Relaxed structures: amorphous Si49Ge31Al14La6 oxide

A learned potential made each cell by melting and quenching, and DFT then relaxed it at 0 K.

A cell of the glass, with its volume free (Al4Ge11La2O65Si17), relaxed in r2SCAN+rVV10:
99
Lattice="11.15 0 0 0 11.15 0 0 0 11.15" pbc="T T T"
O 5.397 1.734 0.025
O 0.52 1.915 0.195
Si 4.116 2.673 0.336
Ge 8.634 4.735 0.309
O 10.304 4.195 0.353
O 2.031 9.359 0.504
O 8.069 0.516 0.597
O 7.425 3.504 0.663
O 9.736 9.319 0.661
Ge 6.963 1.822 0.819
O 1.722 4.104 0.991
Si 5.515 7.385 1.039
O 4.566 4.033 1.093
O 3.001 1.862 1.213
O 4.009 7.864 1.28
Si 1.495 2.477 1.378
O 6.644 8.441 1.366
O 8.813 5.788 1.699
Si 2.658 8.593 1.796
La 0.094 5.866 2.162
O 5.857 6.165 2.16
O 1.586 7.489 2.222
Ge 10.219 9.509 2.291
O 6.56 1.426 2.6
Ge 4.802 4.819 2.61
O 0.854 2.369 2.835
O 0.169 10.743 2.758
O 10.186 7.87 2.937
O 3.126 9.682 2.898
La 7.886 7.528 2.983
O 8.6 9.985 3.083
Ge 7.98 0.472 3.242
O 9.253 1.608 3.159
O 3.424 5.715 3.231
Al 10.918 1.153 3.444
O 5.301 3.652 3.736
O 3.986 0.865 3.913
Al 5.329 1.944 4.112
Si 3.62 10.489 4.206
O 1.169 5.339 4.48
Si 2.632 6.074 4.574
O 7.1 0.207 4.775
O 4.962 9.798 4.843
O 2.36 7.638 4.871
O 10.88 0.905 5.225
O 10.058 4.83 5.205
O 7.217 8.686 5.225
O 0.059 9.162 5.247
O 7.861 6.225 5.296
O 2.473 10.212 5.36
Si 6.387 10.098 5.507
O 7.67 3.652 5.56
Si 1.638 8.856 5.644
O 5.597 2.085 5.844
Si 0.417 4.8 5.866
Si 8.617 4.887 5.908
O 3.286 5.371 5.868
Ge 10.51 10.531 6.072
O 5.199 7.077 6.177
O 0.822 3.329 6.29
Ge 6.905 7.329 6.3
Si 6.416 3.24 6.55
Si 4.502 5.75 6.841
O 9.017 10.064 6.794
Al 0.035 1.918 6.891
O 5.591 4.599 6.853
O 9.478 2.108 7.123
O 0.649 5.886 7.058
O 6.365 10.188 7.133
O 1.472 8.477 7.223
O 0.367 0.073 7.369
O 8.834 5.123 7.497
O 7.09 2.97 7.996
O 7.366 7.227 7.967
Ge 0.485 7.303 8.097
Ge 7.827 10.342 8.122
O 3.949 6.057 8.305
Si 8.474 2.217 8.355
O 9.916 7.343 8.391
Si 8.638 6.351 8.564
O 7.9 0.78 8.83
O 0.512 1.902 8.788
Si 0.436 0.255 9.039
O 1.735 10.538 9.422
O 9.246 2.924 9.616
O 0.927 4.347 9.624
O 3.52 8.543 9.593
O 7.979 9.45 9.574
O 1.001 7.857 9.688
Ge 3.997 6.881 9.825
O 10.261 11.021 9.773
O 8.356 5.756 10.029
Si 2.051 9.083 10.071
Ge 10.939 3.049 10.162
O 3.331 3.302 10.188
Si 2.233 4.458 10.574
O 2.781 5.958 10.688
O 5.512 6.761 10.668
Al 8.921 10.418 10.735

A cell of the glass, with its volume free (Al4Ge11La2O65Si17), relaxed in r2SCAN+rVV10:
99
Lattice="11.1117 0 0 0 11.1117 0 0 0 11.1117" pbc="T T T"
O 10.558 2.202 0.012
O 10.997 8.034 0.169
O 7.942 3.323 0.838
O 1.256 3.558 0.902
O 3.947 6.863 1.076
Ge 2.96 3.542 1.347
Ge 4.454 0.606 1.399
O 6.135 1.287 1.41
Si 11.088 2.773 1.444
Si 10.51 8.643 1.539
O 10.763 10.247 1.483
O 3.236 1.829 1.637
O 8.935 8.369 1.805
O 4.951 3.852 2.012
O 8.802 0.64 2.181
O 10.105 3.789 2.202
Si 8.487 3.836 2.262
O 6.345 7.763 2.345
O 4.139 10.38 2.396
O 0.192 1.512 2.463
Si 10.333 0.227 2.603
Ge 4.731 7.197 2.618
O 0.346 8.001 2.724
Ge 7.263 1.319 2.784
O 2.735 4.437 2.88
Si 7.765 8.331 2.92
O 8.137 5.272 2.951
O 7.833 2.841 3.388
Si 4.288 4.363 3.41
O 3.444 8.192 3.39
O 7.453 9.771 3.548
O 4.846 5.86 3.749
Ge 1.733 7.952 3.739
O 6.336 0.774 4.141
O 8.411 7.501 4.14
Al 3.701 10.228 4.087
O 10.501 10.634 4.057
Si 8.639 5.928 4.349
O 1.844 9.636 4.503
O 10.198 5.537 4.587
O 1.624 6.478 4.628
O 3.539 0.76 4.679
O 4.394 3.385 4.7
Si 6.519 10.377 4.748
O 5.121 9.628 4.929
Si 0.378 10.132 5.242
Si 0.487 5.553 5.36
Si 4.061 1.994 5.511
O 1.054 4.043 5.66
O 7.79 5.607 5.702
O 10.999 8.684 5.871
O 7.382 10.473 6.098
O 0.486 0.084 6.4
O 5.412 1.733 6.443
O 2.911 2.309 6.65
O 0.38 6.121 6.864
O 7.922 8.04 6.866
Si 7.361 6.534 6.967
O 5.682 6.617 7.035
Ge 1.948 3.638 7.097
Ge 0.446 7.806 7.317
Si 7.843 9.596 7.37
O 2.138 8.248 7.624
O 3.01 4.984 7.729
Al 10.785 10.967 7.941
Ge 4.708 5.566 7.985
O 9.191 10.251 7.95
Ge 5.627 2.302 8.052
O 5.581 4.096 8.272
O 7.899 5.827 8.305
O 6.709 9.687 8.536
O 10.426 7.683 8.622
O 3.292 10.579 8.553
O 10.513 1.353 8.753
O 1.326 3.528 8.776
Si 2.222 9.382 8.834
O 0.73 9.953 8.893
O 4.235 1.972 9.055
O 6.974 2.031 9.089
O 4.016 6.266 9.475
Si 3.424 0.685 9.642
Al 2.42 4.897 9.603
Al 0.597 2.123 9.745
Si 7.973 6.268 9.886
O 1.224 6.014 10.027
O 7.95 7.882 9.968
O 1.993 1.199 10.112
Ge 10.821 6.8 10.09
Si 6.93 9.137 10.068
O 2.696 8.616 10.21
La 8.607 0.999 10.33
O 9.44 5.779 10.442
O 6.719 5.651 10.643
Ge 4.083 7.655 10.628
O 5.499 8.596 10.6
O 4.353 0.116 10.843
O 3.432 4.123 10.835
La 5.895 3.635 10.953
O 7.565 10.276 10.973

A cell of the glass, with its volume free (Al6Ge11La2O68Si17), relaxed in r2SCAN+rVV10:
104
Lattice="11.4594 0 0 0 11.4594 0 0 0 11.4594" pbc="T T T"
O 3.637 0.28 0.033
O 6.274 4.687 0.032
O 4.553 7.926 0.071
O 3.209 4.719 0.49
O 1.943 8.126 0.576
Al 0.369 0.665 0.776
Si 7.023 3.441 0.77
O 10.194 8.604 0.816
O 7.583 8.949 0.877
O 5.997 2.214 1.17
Si 3.431 8.27 1.174
O 10.714 1.854 1.324
Al 10.743 6.235 1.415
O 10.686 4.547 1.53
Si 3.203 11.346 1.526
O 8.939 6.62 1.586
O 1.485 3.092 1.667
Si 8.841 8.277 1.652
O 3.657 9.78 1.75
O 1.658 0.096 1.766
Si 2.737 4.064 1.891
Si 11.323 3.179 1.995
O 7.552 4.069 2.13
Ge 5.108 2.073 2.645
O 3.617 7.482 2.589
O 4.204 0.549 2.673
O 3.946 3.355 2.716
Al 7.927 5.618 2.75
O 2.208 5.27 2.832
O 11.345 7.093 2.782
O 6.826 6.898 3.247
O 8.82 8.835 3.152
O 11.201 3.048 3.611
Si 2.895 6.45 3.654
O 11.004 0.112 4.044
O 6.095 2.016 4.09
O 8.836 5.264 4.176
Ge 7.456 8.261 4.155
Si 0.181 7.488 4.298
La 4.066 9.699 4.298
O 8.774 1.915 4.393
O 1.998 10.421 4.405
Ge 10.527 1.738 4.493
O 1.81 7.311 4.498
O 6.311 9.481 4.472
O 4.041 5.951 4.653
O 11.261 9.005 4.713
Si 0.468 10.471 4.868
Si 7.351 1.884 5.083
Si 9.246 6.163 5.405
O 10.825 6.548 5.371
O 8.427 7.623 5.53
O 11.145 2.101 6.085
O 7.185 0.635 6.153
Si 4.302 6.307 6.228
O 4.475 7.983 6.169
O 2.619 1.082 6.411
O 7.12 3.036 6.375
O 0.377 10.899 6.469
O 5.735 5.688 6.632
O 8.695 5.518 6.806
O 4.401 10.565 6.794
Ge 0.885 1.082 6.866
Al 7.122 4.74 7.03
O 2.997 5.96 7.069
Si 3.744 0.495 7.416
Ge 5.161 9.048 7.415
Ge 6.638 1.604 7.528
O 4.916 1.619 7.557
O 6.859 9.006 7.589
La 8.661 7.774 8.15
O 0.079 6.115 8.287
O 0.909 1.742 8.424
Al 1.852 5.908 8.36
O 7.066 4.419 8.729
O 3.125 0.132 8.87
O 4.379 8.516 8.894
O 7.299 1.351 9.062
O 1.91 4.396 9.276
O 4.489 5.31 9.508
O 2.215 7.068 9.632
O 9.843 1.366 9.73
Al 11.335 2.258 9.708
Ge 10.705 5.496 9.697
O 9.196 6.338 9.774
Ge 6.186 5.328 9.891
O 6.489 7.107 9.857
O 9.104 9.501 10.042
O 10.761 3.841 10.051
O 0.181 8.716 10.088
Ge 2.818 1.19 10.233
O 3.84 2.593 10.17
Si 5.353 8.273 10.166
Si 8.38 1.488 10.319
Ge 3.308 4.263 10.252
O 6.128 9.717 10.258
Si 1.185 7.573 10.698
O 1.172 1.527 10.842
Si 10.52 9.497 10.947
Ge 7.653 10.047 10.985
O 8.079 2.811 11.186
O 0.12 6.383 11.233
O 7.929 0.246 11.307
O 10.966 10.908 11.419

A cell of the glass, with its volume free (Al4Ge11La2O65Si17), relaxed in r2SCAN+rVV10:
99
Lattice="11.2073 0 0 0 11.2073 0 0 0 11.2073" pbc="T T T"
O 1.266 1.03 0.124
O 8.516 7.023 0.119
O 5.398 10.131 0.06
O 5.475 7.5 0.298
Si 3.879 3.826 0.71
O 3.843 5.446 0.803
O 3.991 0.936 0.89
Ge 8.937 8.415 1.023
O 10.346 2.513 1.051
O 5.355 3.359 1.168
Si 9.533 3.939 1.168
O 7.936 3.738 1.331
Ge 2.402 1.451 1.36
Si 4.903 6.51 1.443
Si 4.99 10.965 1.379
O 2.637 3.169 1.532
O 7.67 9.361 1.731
Si 6.528 4.074 2.012
O 6.336 0.331 2.073
O 6.16 5.673 2.052
O 1.312 9.004 2.348
O 9.967 8.127 2.423
O 4.113 10.036 2.355
O 9.983 4.574 2.61
O 0.732 6.37 2.589
O 4.073 7.307 2.603
Si 7.584 10.681 2.699
O 1.849 0.565 2.828
O 8.95 0.295 2.919
Si 0.272 7.922 2.888
Al 2.501 10.117 2.897
Si 0.139 5.029 3.31
O 1.107 3.747 3.423
O 6.457 3.5 3.529
O 3.826 3.33 3.945
La 10.713 0.987 4.126
Ge 3.774 7.743 4.241
O 7.055 10.156 4.176
Si 5.275 3.688 4.616
O 0.286 8.046 4.56
O 2.931 9.383 4.56
Ge 2.256 3.317 4.719
O 11.175 5.479 4.891
O 2.504 6.707 4.896
O 5.346 5.204 5.15
O 5.232 7.79 5.158
Si 0.869 6.761 5.376
O 1.285 2.069 5.457
O 9.324 10.347 5.576
Si 7.698 10.525 5.592
O 9.73 2.584 5.672
O 5.415 2.636 5.815
O 7.568 0.917 5.909
O 0.652 10.307 5.991
O 2.364 4.399 6.094
Si 5.543 6.485 6.138
Ge 2.358 10.03 6.167
O 3.401 0.184 6.44
O 9.785 7.726 6.538
Al 10.403 9.364 6.515
Si 8.62 1.925 6.622
O 7.071 6.538 6.648
O 6.999 9.678 6.797
O 1.101 6.637 6.948
Al 2.719 5.883 7.077
O 4.339 6.47 7.198
La 0.358 3.572 7.326
Ge 5.976 2.697 7.451
O 7.694 2.952 7.488
Ge 8.566 6.922 7.498
O 2.579 8.894 7.486
O 9.558 1.125 7.701
Si 3.75 0.874 7.887
O 2.928 2.286 7.961
O 5.34 1.178 8.071
O 5.205 4.014 8.295
Si 7.154 9.415 8.398
O 10.25 9.911 8.35
O 9.095 5.612 8.503
O 2.387 4.961 8.563
O 8.166 8.184 8.669
Ge 3.544 3.72 8.826
Si 9.366 0.058 8.894
O 7.84 10.753 9.04
O 5.779 8.947 9.082
O 3.311 11.101 9.084
Ge 2.637 9.501 9.156
O 0.234 2.863 9.378
O 10.893 7.212 9.729
Ge 10.824 8.898 9.856
O 1.132 9.72 9.956
O 9.921 0.683 10.239
Al 9.538 6.148 10.163
O 3.524 8.458 10.198
O 3.638 3.231 10.45
Si 5.09 8.74 10.543
Ge 11.07 1.905 10.757
O 9.95 4.756 11.085
O 9.852 9.492 11.164

A cell of the glass, with its volume free (Al5Ge10La3O66Si17), relaxed in r2SCAN+rVV10:
101
Lattice="11.5418 0 0 0 11.5418 0 0 0 11.5418" pbc="T T T"
Ge 1.546 6.692 0.013
O 9.611 2.061 0.266
O 6.312 8.461 0.268
Si 10.303 3.518 0.505
Si 2.846 9.403 0.624
O 1.399 9.632 1.286
O 1.122 6.215 1.613
Ge 7.091 8.406 1.82
O 8.834 8.766 1.785
O 3.972 9.455 1.773
La 10.118 6.533 1.917
O 10.326 3.847 2.107
O 7.404 6.731 2.327
Si 0.678 9.646 2.746
O 8.501 11.206 2.693
O 5.364 5.036 2.76
O 11.126 8.399 2.772
O 11.099 10.837 2.806
Ge 9.631 9.858 3.011
O 2.738 4.515 3.052
O 6.351 9.337 3.071
O 6.704 1.58 3.173
O 7.922 4.419 3.19
Ge 1.896 6.004 3.189
Si 6.807 5.546 3.305
Ge 4.704 9.932 3.296
O 4.551 0.112 3.406
O 4.346 2.696 3.51
Al 9.364 3.572 3.575
Si 7.962 0.735 3.72
Si 4.223 4.286 3.653
O 2.952 7.22 3.707
Si 5.251 1.464 3.925
O 0.296 5.895 3.891
O 1.708 9.655 3.951
O 9.125 1.873 4.168
O 9.271 9.264 4.647
O 6.606 6.131 4.81
Al 2.703 8.538 4.844
O 10.052 4.455 4.89
O 4.29 9.313 4.872
O 7.441 0.005 5.119
O 4.387 4.823 5.173
Si 11.386 5.203 5.319
O 5.495 1.559 5.547
O 1.093 4.302 5.815
Al 9.576 1.509 5.941
O 10.129 11.424 5.944
Si 5.503 5.727 5.977
Si 9.792 9.873 6.084
Si 6.813 0.997 6.311
O 11.199 6.448 6.337
O 1.969 7.958 6.302
O 10.787 2.517 6.592
O 11.095 9.037 6.598
O 8.044 1.928 6.707
O 4.979 7.09 6.67
Si 0.489 7.752 6.866
O 6.26 4.814 7.078
Si 1.885 4.037 7.207
O 2.416 2.497 7.297
La 6.116 9.043 7.349
O 8.648 9.657 7.256
O 2.861 5.198 7.568
O 6.383 0.133 7.654
Ge 11.107 2.556 8.252
O 5.573 2.611 8.504
O 0.692 3.997 8.496
O 0.72 7.46 8.488
O 2.995 0.241 8.621
O 4.218 9.474 8.636
Si 2.21 1.634 8.692
Ge 5.999 4.323 8.749
O 0.603 1.261 8.795
La 3.652 6.862 8.839
Al 9.019 10.012 8.988
Ge 6.127 1.125 9.183
O 9.854 5.994 9.156
O 6.03 7.515 9.198
O 9.735 2.856 9.264
O 9.485 0.076 9.409
O 7.583 4.556 9.525
Ge 10.842 7.4 9.532
Si 3.839 10.752 9.538
O 10.214 8.958 9.598
O 4.805 5.109 9.656
O 7.514 9.452 9.664
O 2.551 2.583 9.952
O 5.134 0.041 10.079
Ge 9.067 1.522 10.218
Al 1.47 3.897 10.226
Si 8.668 5.51 10.184
O 7.338 1.551 10.348
Si 6.983 8.078 10.353
O 2.118 5.507 10.46
O 8.111 6.942 10.791
O 3.058 10.38 10.915
O 11.409 7.133 11.208
O 0.195 3.692 11.366
O 2.808 7.896 11.446
O 9.363 4.818 11.521
